Relaxed structures from a DFT study of these cases:
- a (111) superlattice of perovskite SrTiO3 and CaZrO3; 2 and 2 cation planes in turn, stress-free
- perovskite CaZrO3; stress-free

They can include metastable forms, forms that only their symmetry keeps from distorting, and reference structures, such as a clean host or a free molecule. Many lattices were held, and may come from another functional. Learned potentials proposed many of the starting structures, and made any amorphous part.

A crystal, started in the perovskite structure (4 Ca, 24 O, 4 Sr, 4 Ti and 4 Zr atoms), loosely relaxed in PBEsol with the lattice free:
40
Lattice="3.9262 -3.9234 -0.0021 4.008 4.0095 7.9121 -3.9573 -3.9502 7.857" pbc="T T T"
O 1.784 -0.046 1.751
Ti 1.956 -1.97 1.892
O 2.237 -3.848 2.225
Sr 3.99 -3.831 3.938
O 1.762 -1.753 3.931
O 2.21 1.539 3.856
Sr 0.18 -3.778 3.969
O 3.881 -1.566 5.538
O 2.158 -3.911 5.697
Ti 1.938 -5.897 5.864
Ti 1.975 -1.929 5.865
Zr 5.911 -1.908 5.874
O 0.007 -2.126 6.088
O 1.652 -0.031 6.275
O 3.961 1.62 6.387
O 1.768 -5.701 7.818
Sr -0.116 -4.039 7.761
O 2.398 -2.23 7.776
O 5.626 -1.317 7.836
Ca -0.202 -0.284 7.766
Ca 3.667 -0.123 7.836
O -1.657 -6.06 7.883
Sr 4.014 3.97 7.919
O -0.08 -2.261 9.449
O 1.66 0.048 9.365
O 4.059 1.752 9.553
Ti -1.982 -2 9.833
Zr 1.928 -1.982 9.797
Zr 5.923 -1.866 9.785
O 0.036 -5.699 10.024
O 2.233 -4.025 10.119
O 3.919 -1.646 10.25
Ca -0.057 -3.973 11.573
Ca 4.12 -3.637 11.767
O 1.394 -1.683 11.772
O 2.238 1.767 11.85
O 2.444 -3.91 13.288
O 4.048 -1.681 13.499
Zr 1.945 -1.97 13.725
O 1.821 0.106 13.96

A crystal, started in the perovskite structure (CaSrTiZrO6), relaxed in PBEsol with the lattice free:
{"group": "R3", "cell": {"a": 5.576, "c": 27.862}, "sites": [["Ca", "3a", 0, 0, 0.5155], ["Ca", "3a", 0, 0, 0.7663], ["O", "9b", 0.0103, 0.605, 0.7461], ["O", "9b", 0.0141, 0.4252, 0.4993], ["O", "9b", 0.1148, 0.3345, 0.3267], ["O", "9b", 0.1191, 0.7857, 0.5803], ["Sr", "3a", 0, 0, 0.2517], ["Sr", "3a", 0, 0, 0.9986], ["Ti", "3a", 0, 0, 0.6276], ["Ti", "3a", 0, 0, 0.8781], ["Zr", "3a", 0, 0, 0.1262], ["Zr", "3a", 0, 0, 0.3764]]}

A crystal, started in the perovskite structure (4 Ca, 24 O, 4 Sr, 4 Ti and 4 Zr atoms), relaxed in r2SCAN+rVV10 with the lattice free:
40
Lattice="3.9527 -3.9526 0 4.0441 4.044 7.9968 -3.9525 -3.9525 7.9052" pbc="T T T"
O 2.282 -3.843 1.858
Ti 1.953 -2.008 1.934
O 1.867 0.069 2.215
O 0.118 -2.083 2.262
Ca 3.766 -0.195 3.746
Sr 0.009 0.001 3.942
Sr 0.036 -3.924 3.97
O 2.235 -2.094 4.01
O 1.878 -5.632 4.05
O 2.384 -0.005 5.678
O -1.671 -3.843 5.811
O 0.077 -1.726 5.8
Ti -1.999 -2.008 5.886
Ti 1.969 -1.992 5.902
Zr 2.02 2.012 5.953
O 0.118 -6.036 6.215
O 1.867 -3.884 6.168
O 3.956 -2.217 6.316
O 5.69 0.085 6.445
Ca -0.186 -0.195 7.699
Ca 3.78 -0.182 7.712
Sr 0.009 -3.952 7.895
Sr -3.916 -3.924 7.922
O 1.745 -1.578 7.889
O -2.075 -5.632 8.003
O -1.718 -2.094 7.963
O 2.513 1.728 7.979
O 2.384 -3.958 9.631
O 4.046 -1.449 9.622
O 0.078 -5.678 9.753
Ti -1.984 -1.992 9.854
Zr 2.02 -1.941 9.906
Zr 2.043 2.034 9.928
O 0.004 -2.217 10.268
O 1.737 0.085 10.398
Ca -0.173 -0.182 11.665
O 1.745 -5.531 11.842
O 2.513 -2.225 11.932
O 0.094 -1.449 13.574
Zr 2.043 -1.919 13.881

A crystal, started in the perovskite structure (CaSrTiZrO6), relaxed in LDA with the lattice free:
{"group": "R3", "cell": {"a": 5.527, "c": 27.585}, "sites": [["Ca", "3a", 0, 0, 0.5158], ["Ca", "3a", 0, 0, 0.7664], ["O", "9b", 0.0007, 0.5487, 0.247], ["O", "9b", 0.0116, 0.6084, 0.7461], ["O", "9b", 0.0152, 0.4237, 0.4994], ["O", "9b", 0.1131, 0.3335, 0.3266], ["Sr", "3a", 0, 0, 0.2517], ["Sr", "3a", 0, 0, 0.9985], ["Ti", "3a", 0, 0, 0.6274], ["Ti", "3a", 0, 0, 0.878], ["Zr", "3a", 0, 0, 0.1261], ["Zr", "3a", 0, 0, 0.3762]]}
